Relaxed point defects in Mg3HgTe4 (P-43m)

Each is one defect in a periodic cell, named by the atoms that it adds and removes. Nearby atoms may have rearranged, and its site needn't be the most stable one. Unless it was free, the lattice is the bulk crystal's, which may come from another functional.

One interstitial S atom (Hg6Mg18STe24, charge +2), loosely relaxed in r2SCAN+rVV10:
49
Lattice="6.459 -6.459 6.459 6.459 -6.459 -6.459 6.459 12.9179 0" pbc="T T T"
Te 11.437 -1.389 -4.663
Te 11.181 4.712 -4.689
Te 7.92 1.584 -4.641
S 8.582 -4.325 -4.408
Mg 9.744 -6.248 -3.259
Mg 6.573 -3.275 -3.288
Mg 12.938 -3.178 -3.163
Mg 13.004 3.225 -3.178
Mg 9.639 6.522 -3.19
Mg 9.706 0.107 -3.093
Te 8.176 -7.99 -1.72
Te 4.899 -4.807 -1.69
Te 17.647 1.656 -1.665
Te 11.324 -4.759 -1.571
Te 8.118 -1.655 -1.635
Te 14.599 -1.638 -1.566
Te 11.318 1.732 -1.563
Te 8.045 4.836 -1.628
Te 4.702 1.504 -1.29
Te 2.231 0.705 -0.107
Hg 6.49 6.594 -0.074
Hg 12.872 -6.47 -0.008
Mg 3.362 -3.245 0.029
Mg 9.671 -3.233 0.038
Hg 12.904 -0.026 -0.014
Mg 9.653 3.267 0.02
Mg 16.075 3.278 0.012
Hg 12.941 6.429 -0.047
Mg 15.975 -3.317 0.161
Hg 6.608 -0.236 0.234
Mg 3.2 3.647 0.37
Te 11.328 -8.18 1.643
Te 14.527 1.641 1.627
Te 11.226 4.903 1.607
Te 8.118 8.172 1.599
Te 8.108 -4.858 1.656
Te 11.161 -1.547 1.655
Te 8.073 1.69 1.672
Te 4.841 -1.691 1.818
Mg 9.71 -6.521 3.124
Mg 12.719 3.131 3.064
Mg 12.833 -3.043 3.179
Mg 9.589 6.476 3.191
Mg 6.563 -3.298 3.328
Mg 9.634 0.083 3.299
Te 14.546 4.611 4.69
Te 8.129 -1.626 4.901
Te 11.188 1.729 4.89
Hg 12.214 5.871 5.988

One interstitial S atom (Hg6Mg18STe24, charge +4), relaxed in r2SCAN+rVV10:
49
Lattice="6.459 -6.459 6.459 6.459 -6.459 -6.459 6.459 12.9179 0" pbc="T T T"
Te 11.111 -1.813 -4.85
Te 8.042 1.407 -4.823
S 8.51 -4.341 -4.674
Te 11.016 4.554 -4.653
Mg 9.562 -6.297 -3.36
Mg 6.714 3.257 -3.391
Mg 6.526 -3.378 -3.336
Mg 12.871 -3.225 -3.162
Mg 9.538 6.43 -3.154
Mg 9.682 -0.086 -3.147
Mg 12.901 3.227 -3.057
Te 8.078 -7.954 -1.663
Te 11.357 7.96 -1.705
Te 11.189 -4.826 -1.633
Te 8.071 -1.778 -1.639
Te 14.518 -1.652 -1.589
Te 11.245 1.555 -1.569
Te 8.072 11.264 -1.602
Te 7.878 4.849 -1.466
Te 11.36 -11.24 -1.436
Te 4.736 1.702 -1.394
Mg 4.921 4.903 -1.221
Te 1.991 2.056 -0.631
Mg 9.771 9.597 -0.15
Mg 15.999 -3.427 -0.052
Hg 18.856 -0.617 -0.128
Mg 9.622 3.187 -0.004
Mg 15.988 3.266 -0.008
Mg 9.608 -3.318 0.12
Hg 12.892 -0.047 0.101
Hg 12.841 6.347 0.132
Hg 12.526 -6.434 0.182
Hg 6.552 -0.341 0.167
Hg 6.573 6.469 1.037
Te 7.939 1.628 1.613
Te 11.179 -8.249 1.746
Te 4.64 -1.652 1.664
Te 14.51 1.622 1.669
Te 11.193 4.725 1.729
Te 8 -4.85 1.772
Te 11.228 -1.723 1.796
Te 8.327 8.282 1.862
Mg 9.784 0.269 3.024
Mg 9.696 -6.471 3.229
Mg 6.348 -3.164 3.211
Mg 12.853 3.119 3.28
Mg 9.781 6.434 3.388
Te 8.107 -1.698 5.046
Te 11.34 1.399 4.997

One interstitial S atom (Hg6Mg18STe24, charge -1, atomic moments summing to 0.6 μB), loosely relaxed in r2SCAN+rVV10:
49
Lattice="6.459 -6.459 6.459 6.459 -6.459 -6.459 6.459 12.9179 0" pbc="T T T"
Te 7.711 -5.249 -5.189
Te 11.179 4.733 -4.878
Te 8.174 1.667 -4.628
S 9.79 -3.878 -3.79
Mg 6.815 -3.393 -3.316
Mg 12.422 -3.36 -3.316
Mg 9.784 6.527 -3.255
Mg 9.747 -6.247 -3.226
Mg 9.852 0 -3.183
Mg 6.435 3.281 -3.151
Mg 12.944 3.305 -3.229
Te 14.379 -1.766 -1.77
Te 8.164 -8.016 -1.661
Te 4.936 -4.754 -1.666
Te 8.167 4.906 -1.675
Te 8.212 -1.642 -1.593
Te 4.843 1.649 -1.551
Te 11.333 1.721 -1.574
Te 11.495 -5.058 -1.258
Hg 6.602 6.736 -0.152
Mg 15.993 -3.269 -0.055
Mg 9.736 -9.621 0.011
Hg 6.484 -6.437 -0.007
Mg 9.791 -3.301 0.041
Mg 3.377 -3.124 -0.007
Hg 12.96 -0.063 -0.042
Hg 6.591 -0.012 -0.018
Mg 9.627 3.249 0.035
Hg 13.173 -6.641 0.296
Mg 3.289 3.14 0.27
Te 4.997 5.143 1.449
Te 14.604 1.616 1.569
Te 11.252 4.868 1.617
Te 8.178 8.266 1.602
Te 8.116 -4.817 1.692
Te 11.273 -1.594 1.686
Te 4.879 -1.539 1.699
Te 8.017 1.709 1.726
Te 11.372 -8.232 1.797
Mg 12.913 3.203 3.086
Mg 9.779 -6.435 3.238
Mg 9.519 6.405 3.169
Mg 6.486 -3.195 3.269
Mg 9.613 -0.003 3.269
Te 11.23 1.741 4.722
Te 14.613 4.711 4.675
Te 11.126 8.116 4.674
Te 8.208 -1.757 4.934
Hg 12.556 6.104 5.99

One interstitial S atom (Hg6Mg18STe24, charge +1, atomic moments summing to 0.6 μB), loosely relaxed in r2SCAN+rVV10:
49
Lattice="6.459 -6.459 6.459 6.459 -6.459 -6.459 6.459 12.9179 0" pbc="T T T"
Te 11.415 -1.506 -4.728
Te 8.06 1.616 -4.69
Te 11.198 4.524 -4.643
S 8.472 -4.315 -4.419
Mg 9.648 -6.19 -3.279
Mg 12.976 -3.182 -3.174
Mg 6.657 -3.085 -3.22
Mg 9.831 6.552 -3.232
Mg 9.775 0.069 -3.145
Mg 13.073 3.136 -3.093
Mg 6.502 3.293 -3.104
Te 1.915 -1.894 -1.864
Te 11.119 -10.968 -1.785
Te 8.122 -7.913 -1.698
Te 5.034 -4.778 -1.687
Te 11.298 -4.729 -1.592
Te 14.648 -1.666 -1.562
Te 8.257 4.879 -1.629
Te 8.18 -1.524 -1.525
Te 11.371 1.648 -1.521
Te 4.802 1.802 -1.463
Hg 12.889 -6.393 0.036
Mg 16.094 -3.398 0.035
Mg 3.465 -3.28 0.027
Hg 6.54 0.144 0.028
Hg 6.615 6.468 0.013
Hg 6.607 11.74 -0.014
Mg 9.654 -9.417 0.059
Hg 6.532 -6.401 0.073
Mg 9.727 -3.169 0.088
Hg 12.956 -0.072 0.056
Mg 9.763 3.265 0.068
Mg 3.256 3.344 0.266
Te 12.792 -11.375 0.549
Te 4.777 -1.428 1.626
Te 14.694 1.617 1.552
Te 8.081 -4.703 1.733
Te 11.323 -1.621 1.746
Te 8.184 1.693 1.734
Te 11.396 4.83 1.689
Te 8.26 8.121 1.671
Te 11.289 -7.945 1.779
Mg 12.965 3.065 3.138
Mg 6.475 -2.966 3.192
Mg 9.739 -6.234 3.327
Mg 9.722 0.001 3.328
Mg 9.74 6.371 3.26
Te 11.368 1.622 4.877
Te 8.125 -1.612 4.964

One interstitial S atom (Hg6Mg18STe24, charge +3, atomic moments summing to 0.6 μB), loosely relaxed in r2SCAN+rVV10:
49
Lattice="6.459 -6.459 6.459 6.459 -6.459 -6.459 6.459 12.9179 0" pbc="T T T"
Te 11.485 -1.341 -4.603
Te 7.899 1.535 -4.638
Te 11.127 4.595 -4.609
S 8.605 -4.394 -4.535
Mg 6.633 -3.315 -3.321
Mg 9.765 -6.241 -3.227
Mg 13.075 3.212 -3.157
Mg 9.64 6.504 -3.159
Mg 12.98 -3.147 -3.126
Mg 9.718 0.134 -3.062
Te 8.208 -7.988 -1.697
Te 4.953 -4.836 -1.729
Te 11.338 -4.732 -1.569
Te 8.129 -1.664 -1.649
Te 11.337 1.768 -1.552
Te 8.046 4.85 -1.576
Te 14.625 -1.594 -1.517
Te 4.58 1.423 -1.24
Hg 18.453 -0.612 -0.359
Te 1.975 0.876 -0.361
Hg 6.488 6.634 -0.059
Hg 12.846 -6.494 -0.025
Mg 3.417 -3.278 -0.035
Mg 9.683 -3.226 0.048
Hg 12.877 0.006 0.001
Mg 9.651 3.257 0.045
Mg 16.082 3.251 0.021
Hg 12.95 6.411 -0.036
Mg 15.935 -3.371 0.164
Hg 6.633 -0.303 0.265
Mg 3.34 3.679 0.372
Te 11.363 -8.229 1.628
Te 8.101 -4.844 1.647
Te 11.228 4.904 1.611
Te 8.16 8.198 1.571
Te 11.152 -1.527 1.668
Te 8.038 1.68 1.665
Te 14.529 1.663 1.686
Te 4.781 -1.689 1.797
Mg 9.725 -6.556 3.029
Mg 12.969 -2.938 3.073
Mg 12.678 3.137 3.094
Mg 9.587 6.477 3.171
Mg 6.567 -3.251 3.299
Mg 9.605 0.081 3.307
Te 14.557 4.664 4.715
Te 11.219 8.11 4.775
Te 8.145 -1.648 4.934
Te 11.165 1.717 4.898

One interstitial Ag atom (AgHg6Mg18Te24, charge +1), relaxed in r2SCAN+rVV10:
49
Lattice="6.459 -6.459 6.459 6.459 -6.459 -6.459 6.459 12.9179 0" pbc="T T T"
Te 8.04 -4.905 -4.91
Te 8.123 1.631 -4.804
Te 11.288 4.791 -4.815
Ag 9.727 -3.266 -3.286
Mg 9.716 6.464 -3.253
Mg 9.687 -6.463 -3.234
Mg 6.466 -3.268 -3.238
Mg 9.73 -0.011 -3.236
Mg 12.933 3.212 -3.225
Te 8.118 -8.116 -1.656
Te 1.698 -1.69 -1.689
Te 4.823 1.642 -1.667
Te 8.154 4.756 -1.696
Te 11.36 -4.903 -1.588
Te 14.58 -1.663 -1.645
Te 8.063 -1.604 -1.613
Te 11.299 1.622 -1.644
Te 11.294 8.08 -1.642
Hg 6.681 6.612 -0.234
Mg 3.265 -3.25 0.002
Mg 9.703 -3.25 -0.015
Mg 16.15 -3.243 0.007
Hg 12.945 -0.02 -0.024
Mg 3.259 3.211 0.007
Mg 9.729 3.21 0
Mg 16.134 3.215 0
Hg 12.929 6.422 -0.025
Hg 13.096 -6.657 0.136
Hg 6.359 0.116 0.117
Te 8.105 -4.834 1.607
Te 11.289 -1.65 1.607
Te 14.566 1.613 1.628
Te 11.293 4.813 1.63
Te 4.915 4.883 1.555
Te 8.126 8.097 1.646
Te 11.267 -8.134 1.653
Te 4.823 -1.657 1.655
Te 8.135 1.647 1.655
Mg 9.693 -6.443 3.2
Mg 6.486 -3.256 3.202
Mg 12.905 -3.234 3.195
Mg 9.717 -0.027 3.204
Mg 6.471 3.228 3.23
Mg 12.927 3.209 3.19
Mg 9.695 6.426 3.217
Te 4.803 -4.8 4.783
Te 8.148 -1.687 4.783
Te 11.264 1.646 4.792
Hg 12.761 6.256 6.223

One interstitial Ag atom (AgHg6Mg18Te24, charge -1), relaxed in r2SCAN+rVV10:
49
Lattice="6.459 -6.459 6.459 6.459 -6.459 -6.459 6.459 12.9179 0" pbc="T T T"
Te 8.048 -4.822 -4.84
Te 11.264 -1.605 -4.838
Te 8.101 1.735 -4.806
Te 11.217 4.88 -4.846
Mg 6.448 -3.198 -3.264
Mg 9.655 0.01 -3.267
Mg 12.838 3.275 -3.258
Mg 9.656 6.546 -3.251
Mg 9.586 -6.392 -3.152
Mg 12.859 -3.12 -3.153
Te 8.022 -1.562 -1.771
Te 4.758 1.707 -1.692
Te 11.217 1.686 -1.653
Te 8.075 4.901 -1.673
Te 4.788 -4.765 -1.639
Te 11.241 -4.777 -1.604
Te 14.55 -1.532 -1.632
Te 14.454 4.836 -1.632
Mg 9.661 -9.637 -0.05
Mg 16.119 -3.185 -0.045
Mg 9.605 -3.146 -0.045
Hg 12.907 0.096 -0.011
Mg 3.212 3.232 0.005
Mg 9.615 3.292 -0.028
Hg 6.397 6.497 -0.037
Hg 12.854 6.476 0.019
Mg 9.609 9.723 -0.018
Hg 12.858 -6.372 0.118
Ag 5.832 0.565 0.538
Hg 7.818 -1.391 1.319
Te 11.209 -8.089 1.643
Te 8.097 -4.899 1.632
Te 11.335 -1.589 1.608
Te 14.535 1.737 1.63
Te 11.191 4.863 1.637
Te 8.017 8.136 1.621
Te 4.581 -1.629 1.728
Te 8.036 1.855 1.698
Mg 12.889 -3.181 3.245
Mg 6.518 -3.116 3.186
Mg 9.553 -0.036 3.173
Mg 12.822 3.258 3.205
Mg 9.652 6.55 3.212
Mg 9.667 -6.462 3.269
Te 4.82 -4.74 4.77
Te 11.196 1.639 4.767
Te 14.476 4.82 4.794
Te 8.042 -1.574 4.984
Hg 12.865 6.499 6.41

One interstitial Ag atom (AgHg6Mg18Te24, atomic moments summing to 0.6 μB), relaxed in r2SCAN+rVV10:
49
Lattice="6.459 -6.459 6.459 6.459 -6.459 -6.459 6.459 12.9179 0" pbc="T T T"
Hg 12.886 6.479 -6.426
Te 8.031 -4.754 -4.816
Te 11.203 -1.57 -4.818
Te 11.215 4.87 -4.799
Mg 9.62 -6.393 -3.233
Mg 6.383 -3.176 -3.234
Mg 12.842 -3.156 -3.23
Mg 9.634 0.084 -3.236
Mg 12.864 3.282 -3.229
Mg 9.625 6.516 -3.228
Te 11.261 -4.805 -1.653
Te 8.032 -1.569 -1.706
Te 4.731 1.736 -1.657
Te 8.049 -8.05 -1.646
Te 14.505 -1.592 -1.646
Te 11.226 1.706 -1.638
Te 17.654 1.655 -1.581
Te 8.046 4.871 -1.648
Te 11.209 8.152 -1.643
Mg 9.67 -3.205 -0.094
Ag 6.299 0.15 -0.097
Mg 16.085 -3.162 0.013
Hg 12.907 0.088 -0.033
Mg 3.174 3.281 0.001
Mg 9.637 3.291 0.001
Mg 16.076 3.292 0.016
Hg 6.435 6.481 0.025
Hg 12.832 6.477 -0.039
Mg 9.617 9.735 -0.005
Hg 12.862 -6.413 0.07
Hg 7.908 -1.459 1.492
Te 8.011 -4.79 1.612
Te 4.7 -1.58 1.631
Te 11.243 -1.539 1.61
Te 8.018 1.757 1.628
Te 11.187 -8.036 1.663
Te 14.491 -4.731 1.655
Te 14.496 1.709 1.66
Te 11.217 4.877 1.651
Te 8.045 8.152 1.651
Mg 12.828 -3.162 3.244
Mg 12.853 3.295 3.242
Mg 9.63 6.514 3.235
Mg 9.628 -6.367 3.252
Mg 6.301 -3.213 3.27
Mg 9.656 0.159 3.268
Te 8.044 -8.039 4.811
Te 8.019 -1.566 4.848
Te 11.257 1.716 4.875

One interstitial O atom (Hg6Mg18OTe24, charge +2, atomic moments summing to 1.2 μB), loosely relaxed in r2SCAN+rVV10:
49
Lattice="6.459 -6.459 6.459 6.459 -6.459 -6.459 6.459 12.9179 0" pbc="T T T"
Te 8.564 -5.77 -5.228
O 8.13 -3.865 -4.895
Te 11.289 -1.514 -4.753
Te 11.243 4.693 -4.768
Te 7.966 1.647 -4.686
Mg 6.801 -3.209 -3.566
Mg 13.012 3.136 -3.26
Mg 9.711 6.44 -3.208
Mg 9.711 0.099 -3.148
Mg 6.342 3.261 -3.084
Mg 10.094 -6.826 -2.874
Te 5.068 -4.806 -1.907
Te 8.096 -1.612 -1.677
Te 8.163 11.167 -1.703
Te 11.235 -4.701 -1.647
Te 14.551 -1.629 -1.614
Te 11.323 1.704 -1.587
Te 17.708 1.667 -1.595
Te 8.106 4.818 -1.617
Te 14.559 4.753 -1.596
Te 4.535 1.743 -1.366
Mg 9.842 9.507 -0.153
Hg 6.477 0.082 -0.105
Hg 6.438 6.477 -0.072
Hg 6.426 -6.413 -0.04
Hg 12.835 -6.361 0.025
Mg 9.632 -3.154 0.041
Hg 12.875 -0.038 0.009
Mg 9.701 3.263 0.043
Mg 16.003 -3.289 0.067
Mg 16.115 3.213 0.136
Mg 2.91 3.56 0.327
Te 4.893 -1.737 1.528
Te 8.172 8.082 1.544
Te 8.104 -4.841 1.627
Te 8.08 1.648 1.621
Te 11.301 4.878 1.646
Te 11.293 -8.078 1.681
Te 11.24 -1.633 1.705
Te 14.529 1.592 1.704
Mg 9.647 0.026 3.247
Mg 12.818 3.168 3.205
Mg 6.475 3.278 3.192
Mg 9.66 6.458 3.23
Mg 9.71 -6.411 3.262
Mg 6.51 -3.299 3.257
Te 7.982 -1.558 4.827
Te 11.193 1.669 4.864
Hg 12.573 6.093 6.18

One interstitial O atom (Hg6Mg18OTe24, charge +4), loosely relaxed in r2SCAN+rVV10:
49
Lattice="6.459 -6.459 6.459 6.459 -6.459 -6.459 6.459 12.9179 0" pbc="T T T"
Te 11.141 -1.761 -4.83
O 8.283 -4.62 -4.562
Te 10.973 4.501 -4.627
Mg 9.365 -6.021 -3.487
Mg 6.866 -3.556 -3.49
Mg 12.913 -3.236 -3.208
Mg 9.682 0.001 -3.186
Mg 9.616 6.516 -3.156
Mg 12.944 3.234 -3.051
Te 5.017 -4.888 -1.755
Te 8.133 -7.907 -1.713
Te 11.155 -4.787 -1.703
Te 8.106 -1.761 -1.712
Te 14.506 -1.668 -1.577
Te 11.25 1.592 -1.553
Te 7.86 4.969 -1.508
Te 8.103 11.214 -1.544
Te 11.321 -11.301 -1.408
Mg 4.732 4.85 -1.29
Te 4.537 1.699 -1.143
Mg 15.966 -3.487 -0.063
Mg 3.465 -3.282 -0.094
Te 1.91 1.918 -0.106
Mg 9.57 3.274 -0.081
Mg 16.022 3.316 0.009
Mg 9.582 -3.305 0.072
Hg 6.499 -0.477 0.132
Hg 12.864 -0.073 0.1
Hg 12.842 6.316 0.093
Hg 12.268 -6.48 0.159
Hg 6.623 6.461 0.993
Te 7.901 1.641 1.471
Te 14.393 -5.095 1.569
Te 14.509 1.622 1.639
Te 8.005 -4.862 1.733
Te 11.2 4.701 1.728
Te 4.643 -1.588 1.828
Te 8.358 8.286 1.834
Te 11.227 -8.323 1.883
Te 11.139 -1.748 1.87
Mg 10.121 0.694 2.639
Mg 13.455 -2.908 2.8
Mg 9.653 -6.452 3.293
Mg 6.398 -3.24 3.316
Mg 12.916 3.138 3.306
Mg 9.766 6.42 3.387
Te 11.33 1.399 4.971
Te 8.099 -1.933 5.367
Hg 12.347 5.736 6.305

One interstitial O atom (Hg6Mg18OTe24, charge -1, atomic moments summing to 0.7 μB), loosely relaxed in r2SCAN+rVV10:
49
Lattice="6.459 -6.459 6.459 6.459 -6.459 -6.459 6.459 12.9179 0" pbc="T T T"
Te 7.785 -4.939 -4.9
Te 11.382 -1.325 -4.887
Te 11.169 4.774 -4.875
O 10.999 -4.525 -4.023
Mg 9.943 -6.074 -3.485
Mg 6.401 -3.253 -3.257
Mg 9.66 6.499 -3.292
Mg 9.727 0.096 -3.247
Mg 6.386 3.227 -3.177
Mg 12.935 3.342 -3.242
Te 8.248 -7.95 -1.818
Te 14.416 -1.787 -1.832
Te 8.206 -1.725 -1.755
Te 8.104 4.839 -1.673
Te 11.3 1.732 -1.635
Te 11.228 8.107 -1.64
Te 4.842 1.614 -1.518
Te 11.407 -4.939 -1.292
Hg 12.939 -0.09 -0.155
Hg 6.51 6.652 -0.177
Hg 6.558 -6.475 -0.142
Mg 16.007 -3.232 -0.06
Hg 6.598 -0.106 -0.058
Mg 16.084 3.291 -0.067
Hg 13.195 -6.818 0.021
Mg 3.264 -3.168 0.024
Mg 9.678 3.259 0.028
Mg 9.686 -3.217 0.07
Mg 3.71 2.747 0.847
Te 14.513 1.638 1.539
Te 4.912 -1.651 1.647
Te 8.143 1.591 1.627
Te 11.292 4.907 1.57
Te 8.088 8.188 1.612
Te 11.208 -8.081 1.651
Te 8.064 -4.814 1.655
Te 14.473 -4.817 1.652
Te 11.288 -1.598 1.654
Mg 6.092 2.982 2.973
Mg 12.899 3.263 3.126
Mg 9.577 6.425 3.171
Mg 9.691 -6.383 3.275
Mg 6.505 -3.204 3.314
Mg 9.625 -0.07 3.295
Te 11.212 1.735 4.72
Te 11.158 8.107 4.734
Te 14.554 4.797 4.772
Te 8.373 -1.931 4.956
Hg 12.73 6.359 6.285

One interstitial O atom (Hg6Mg18OTe24, charge +1, atomic moments summing to 0.6 μB), loosely relaxed in r2SCAN+rVV10:
49
Lattice="6.459 -6.459 6.459 6.459 -6.459 -6.459 6.459 12.9179 0" pbc="T T T"
Te 8.427 -5.701 -5.056
O 8.093 -3.742 -4.842
Te 11.267 -1.532 -4.776
Te 11.303 4.733 -4.8
Te 8.01 1.656 -4.731
Mg 6.796 -3.127 -3.504
Mg 13.005 3.145 -3.25
Mg 9.696 0.084 -3.158
Mg 9.76 6.434 -3.196
Mg 6.359 3.24 -3.122
Mg 9.905 -6.729 -2.855
Te 5.087 -4.795 -1.867
Te 14.563 -1.667 -1.653
Te 11.227 -4.698 -1.619
Te 8.088 -1.564 -1.607
Te 17.734 1.636 -1.595
Te 11.312 1.687 -1.597
Te 8.12 4.807 -1.639
Te 14.56 4.663 -1.501
Te 4.572 1.794 -1.425
Mg 3.374 -3.365 -0.145
Hg 6.394 0.112 -0.071
Hg 6.463 6.465 -0.057
Hg 12.85 -6.378 -0.002
Mg 16.07 -3.277 0.042
Hg 12.901 -0.06 -0.035
Mg 9.684 3.247 0.036
Hg 12.903 6.47 -0.021
Mg 9.621 -3.159 0.064
Mg 16.182 3.159 0.179
Mg 2.889 3.506 0.297
Te 4.8 -1.667 1.576
Te 8.066 1.645 1.635
Te 11.285 4.846 1.649
Te 8.177 8.084 1.553
Te 11.305 -8.045 1.691
Te 8.082 -4.831 1.652
Te 11.258 -1.628 1.682
Te 14.56 1.506 1.667
Mg 12.868 3.119 3.138
Mg 6.441 -3.256 3.224
Mg 9.659 0.019 3.234
Mg 6.439 3.263 3.187
Mg 9.674 6.459 3.236
Mg 9.701 -6.398 3.283
Te 14.636 4.628 4.66
Te 7.989 -1.57 4.797
Te 11.231 1.65 4.837
Hg 12.718 6.054 6.087

One interstitial O atom (Hg6Mg18OTe24, charge +3, atomic moments summing to 0.6 μB), loosely relaxed in r2SCAN+rVV10:
49
Lattice="6.459 -6.459 6.459 6.459 -6.459 -6.459 6.459 12.9179 0" pbc="T T T"
O 8.154 -4.216 -4.971
Te 9.117 -6.007 -4.811
Te 11.151 -1.619 -4.8
Te 7.995 1.73 -4.724
Te 11.15 4.732 -4.68
Mg 6.871 -3.378 -3.702
Mg 13.087 3.208 -3.28
Mg 9.683 0.071 -3.178
Mg 9.66 6.529 -3.12
Mg 11.203 -7.637 -2
Te 11.088 -4.811 -1.872
Te 5.004 -4.67 -1.88
Te 11.068 -11.049 -1.788
Te 8.275 -7.967 -1.817
Te 8.046 -1.671 -1.767
Te 14.506 -1.6 -1.698
Te 11.304 1.772 -1.685
Te 8.059 4.868 -1.632
Te 4.734 1.886 -1.458
Te 1.866 -0.9 -0.751
Hg 6.496 -6.374 -0.209
Hg 6.566 0.135 -0.173
Mg 9.614 -3.212 -0.06
Hg 18.478 -0.051 -0.136
Hg 12.778 -0.04 -0.1
Mg 3.433 -3.286 0.013
Mg 15.99 -3.203 -0.004
Mg 9.678 3.315 -0.022
Hg 6.324 6.361 -0.035
Mg 15.898 3.284 0.119
Hg 12.649 -6.064 0.183
Mg 2.846 3.303 0.233
Te 8.067 8.114 1.421
Te 11.276 -8.151 1.635
Te 8.271 -5.037 1.585
Te 5.062 -1.694 1.648
Te 11.153 -1.614 1.605
Te 8.126 1.664 1.604
Te 11.318 4.972 1.555
Te 14.475 1.56 1.656
Mg 12.394 2.828 2.842
Mg 6.438 3.249 3.137
Mg 9.543 6.492 3.085
Mg 6.731 -3.467 3.151
Mg 12.804 -3.087 3.272
Mg 9.513 -0.076 3.265
Mg 9.906 -6.393 3.385
Te 7.784 -1.596 4.909
Te 11.093 1.589 4.874

One interstitial P atom (Hg6Mg18PTe24, charge -3), relaxed in r2SCAN+rVV10:
49
Lattice="6.459 -6.459 6.459 6.459 -6.459 -6.459 6.459 12.9179 0" pbc="T T T"
Te 7.753 -5.156 -5.109
Te 11.179 4.662 -4.907
Te 8.244 1.481 -4.568
Mg 9.862 6.535 -3.305
Mg 7.035 -3.232 -3.156
P 9.694 -3.236 -3.195
Mg 12.349 -3.228 -3.156
Mg 12.914 3.23 -3.211
Mg 9.65 -5.902 -3.132
Mg 9.727 -0.567 -3.137
Te 8.216 4.845 -1.82
Te 8.135 -8.004 -1.675
Te 4.97 -4.721 -1.675
Te 14.408 -1.737 -1.676
Te 11.241 1.544 -1.676
Te 4.669 1.82 -1.526
Te 11.615 -5.17 -1.229
Te 7.77 -1.294 -1.232
Mg 9.695 -3.231 -0.503
Hg 6.681 6.719 -0.313
Mg 9.77 -9.611 -0.045
Hg 6.5 -6.41 0.022
Mg 15.976 -3.398 -0.027
Mg 3.399 -3.059 -0.03
Hg 12.882 -0.044 0.022
Mg 9.607 3.154 -0.048
Hg 13.187 -6.791 0.329
Hg 6.197 0.322 0.319
Mg 3.229 3.235 0.592
Te 5.168 5.161 1.352
Te 11.209 4.836 1.546
Te 8.191 8.264 1.547
Te 8.189 -4.729 1.566
Te 11.193 -1.729 1.567
Te 14.622 1.632 1.55
Te 11.366 -8.306 1.864
Te 4.679 -1.484 1.887
Te 8.014 1.845 1.86
Mg 12.915 3.237 3.046
Mg 9.509 6.389 3.149
Mg 9.783 -6.384 3.197
Mg 12.881 -3.279 3.219
Mg 6.494 -3.184 3.219
Mg 9.595 -0.073 3.196
Te 11.229 1.72 4.631
Te 14.607 4.745 4.631
Te 11.157 8.071 4.641
Te 8.25 -1.821 4.931
Hg 12.694 6.203 6.153

One interstitial P atom (Hg6Mg18PTe24, charge -1), loosely relaxed in r2SCAN+rVV10:
49
Lattice="6.459 -6.459 6.459 6.459 -6.459 -6.459 6.459 12.9179 0" pbc="T T T"
Hg 6.482 -6.468 -6.381
Te 8.186 1.521 -4.876
Te 11.228 4.796 -4.79
Te 7.932 -4.816 -4.608
Mg 9.647 -6.503 -3.201
Mg 9.707 -0.12 -3.217
Mg 12.909 3.259 -3.215
Mg 9.721 6.481 -3.18
Mg 6.37 -3.154 -3.061
Te 11.21 1.683 -1.702
Te 11.211 -4.823 -1.599
Te 14.594 -1.708 -1.643
Te 14.52 4.803 -1.57
Te 7.95 11.141 -1.569
Te 8.137 -1.662 -1.526
Te 17.693 1.604 -1.532
Te 8.208 4.841 -1.54
Te 11.189 8.139 -1.534
P 4.235 0.837 -0.754
Hg 13.031 0.176 -0.221
Hg 6.474 0.153 -0.083
Hg 12.805 -6.508 -0.003
Hg 6.444 -6.399 0.03
Mg 16.199 -3.307 -0.01
Mg 9.708 -9.63 0.086
Mg 3.238 2.986 0.112
Mg 9.678 3.144 0.116
Hg 6.441 6.412 0.055
Mg 9.628 9.722 0.144
Mg 9.705 -3.271 0.158
Te 11.409 -1.461 1.447
Te 8.056 -4.915 1.734
Te 14.58 1.632 1.654
Te 4.843 4.698 1.657
Te 11.273 4.791 1.661
Te 8.06 8.043 1.726
Te 11.212 -8.03 1.795
Te 4.816 -1.704 1.775
Te 8.168 1.502 1.769
Mg 13.327 -2.952 2.925
Mg 12.85 3.14 3.228
Mg 6.425 -3.295 3.322
Mg 9.711 -0.262 3.328
Mg 6.478 3.126 3.262
Mg 9.716 6.426 3.272
Mg 9.686 -6.466 3.539
Te 11.027 -3.854 3.921
Te 11.267 1.514 4.818
Te 8.02 -1.739 5.006

One interstitial P atom (Hg6Mg18PTe24, charge +1), relaxed in r2SCAN+rVV10:
49
Lattice="6.459 -6.459 6.459 6.459 -6.459 -6.459 6.459 12.9179 0" pbc="T T T"
Te 8.118 -4.647 -5.033
Te 11.206 -1.416 -4.884
Te 11.3 4.75 -4.839
Mg 12.842 -2.985 -3.339
Mg 9.545 0.185 -3.327
Mg 12.888 3.057 -3.311
Mg 6.582 -3.137 -3.172
Mg 9.723 6.371 -3.216
Mg 9.685 -7.17 -2.971
P 8.709 -4.942 -2.584
Te 11.188 -4.723 -1.828
Te 4.925 -4.886 -1.744
Te 1.756 -1.697 -1.731
Te 14.525 -1.556 -1.675
Te 11.193 1.644 -1.662
Te 4.742 1.739 -1.708
Te 8.075 4.763 -1.688
Te 7.995 -1.338 -1.64
Te 14.435 4.343 -1.425
Mg 9.559 -3.086 -0.173
Mg 3.332 -3.307 -0.098
Mg 16.119 -3.186 -0.097
Mg 3.298 3.482 -0.141
Hg 12.932 6.353 -0.063
Hg 6.524 6.516 -0.12
Hg 6.512 12.679 -0.076
Hg 12.839 0.015 -0.033
Hg 6.394 0.274 0.032
Mg 9.682 3.269 -0.002
Hg 12.948 -6.708 0.063
Mg 16.216 2.958 0.14
Te 8.125 -4.83 1.473
Te 14.393 -4.726 1.457
Te 4.853 -1.65 1.536
Te 11.152 -1.597 1.57
Te 11.272 4.825 1.65
Te 8.18 8.082 1.56
Te 11.222 -8.152 1.672
Te 14.522 1.488 1.719
Te 8.04 1.8 1.685
Mg 6.472 -3.3 3.084
Mg 12.823 -3.154 3.136
Mg 9.669 -6.387 3.155
Mg 9.668 0.116 3.16
Mg 12.938 3.228 3.178
Mg 9.734 6.494 3.238
Te 8.036 -1.588 4.645
Te 4.961 -4.86 4.841
Te 11.277 1.686 4.776
